Relaxed structures: P2/c GdTaO4(001) on Fd-3m Si(110)

3 cells of GdTaO4(001) on 4 of Si(110), with [010] along [001]; the film is strained by −0.4% and −0.6% in the plane and +0.4% along its normal. The learned potential PET-MAD placed the film on the substrate, for up to three pairs of terminations. DFT then relaxed up to 6 Å on each side of the interface, with the rest of the substrate held and the rest of the film rigid, and the same atoms of each slab alone.

The strained slab of P2/c GdTaO4(001) alone (21 Gd, 84 O and 21 Ta atoms), relaxed in r2SCAN+rVV10:
126
Lattice="0 5.431 0 -15.3612 0 0 0 0 32" pbc="T T F"
O -11.552 2.3 6.97
O -6.431 2.3 6.97
O -1.311 2.3 6.97
O -13.529 4.667 7.147
O -8.409 4.667 7.147
O -3.288 4.667 7.147
Gd -14.993 0.889 8.016
Gd -9.872 0.889 8.016
Gd -4.752 0.889 8.016
Ta -12.416 3.505 8.042
Ta -7.296 3.505 8.042
Ta -2.175 3.505 8.042
O -11.095 4.658 8.763
O -5.975 4.658 8.763
O -0.854 4.658 8.763
O -13.744 2.555 9.137
O -8.624 2.555 9.137
O -3.503 2.555 9.137
O -11.289 2.048 9.576
O -6.168 2.048 9.576
O -1.048 2.048 9.576
O -13.777 5.428 9.836
O -8.656 5.428 9.836
O -3.536 5.428 9.836
Ta -12.621 1.224 10.685
Ta -7.501 1.224 10.685
Ta -2.381 1.224 10.685
Gd -15.191 3.738 10.678
Gd -10.07 3.738 10.678
Gd -4.95 3.738 10.678
O -11.487 5.423 11.486
O -6.367 5.423 11.487
O -1.247 5.423 11.486
O -13.968 1.993 11.906
O -8.848 1.993 11.906
O -3.728 1.993 11.906
O -11.6 2.606 12.118
O -6.479 2.606 12.118
O -1.359 2.606 12.118
O -14.121 4.576 12.566
O -9.001 4.576 12.566
O -3.88 4.576 12.566
Gd -10.371 0.875 13.344
Gd -5.25 0.875 13.344
Gd -0.13 0.875 13.344
Ta -12.932 3.361 13.341
Ta -7.812 3.361 13.341
Ta -2.691 3.361 13.341
O -11.738 4.574 14.117
O -6.618 4.574 14.117
O -1.497 4.574 14.117
O -14.27 2.643 14.618
O -9.15 2.643 14.618
O -4.029 2.643 14.618
O -11.899 1.983 14.725
O -6.779 1.983 14.725
O -1.658 1.983 14.725
O -14.43 0.051 15.224
O -9.31 0.051 15.224
O -4.189 0.051 15.224
Ta -13.238 1.266 15.999
Ta -8.117 1.266 15.999
Ta -2.997 1.266 15.999
Gd -10.679 3.751 15.999
Gd -5.559 3.751 15.999
Gd -0.438 3.751 15.999
O -12.046 0.051 16.774
O -6.925 0.051 16.774
O -1.805 0.051 16.774
O -14.577 1.982 17.276
O -9.457 1.982 17.276
O -4.336 1.982 17.276
O -12.206 2.644 17.381
O -7.085 2.644 17.381
O -1.965 2.644 17.381
O -14.738 4.576 17.879
O -9.617 4.576 17.879
O -4.497 4.576 17.879
Gd -10.987 0.875 18.657
Gd -5.867 0.875 18.657
Gd -0.747 0.875 18.657
Ta -13.549 3.361 18.654
Ta -8.428 3.361 18.654
Ta -3.308 3.361 18.654
O -12.354 4.574 19.43
O -7.234 4.574 19.43
O -2.114 4.574 19.43
O -14.887 2.593 19.862
O -9.767 2.593 19.862
O -4.646 2.593 19.862
O -12.51 1.992 20.076
O -7.39 1.992 20.076
O -2.27 1.992 20.076
O -15.001 5.409 20.486
O -9.881 5.409 20.486
O -4.76 5.409 20.486
Ta -13.86 1.207 21.288
Ta -8.74 1.207 21.288
Ta -3.619 1.207 21.288
Gd -11.282 3.735 21.296
Gd -6.162 3.735 21.296
Gd -1.041 3.735 21.296
O -12.676 5.425 22.115
O -7.555 5.425 22.115
O -2.435 5.425 22.115
O -15.201 2.037 22.381
O -10.081 2.037 22.381
O -4.96 2.037 22.381
O -12.737 2.552 22.852
O -7.616 2.552 22.852
O -2.496 2.552 22.852
O -10.253 4.652 23.185
O -5.133 4.652 23.185
O -0.013 4.652 23.185
Gd -11.469 0.883 23.896
Gd -6.348 0.883 23.896
Gd -1.228 0.883 23.896
Ta -14.059 3.513 23.94
Ta -8.939 3.513 23.94
Ta -3.818 3.513 23.94
O -12.957 4.705 24.81
O -7.836 4.705 24.81
O -2.716 4.705 24.81
O -14.969 2.307 24.988
O -9.849 2.307 24.988
O -4.729 2.307 24.988
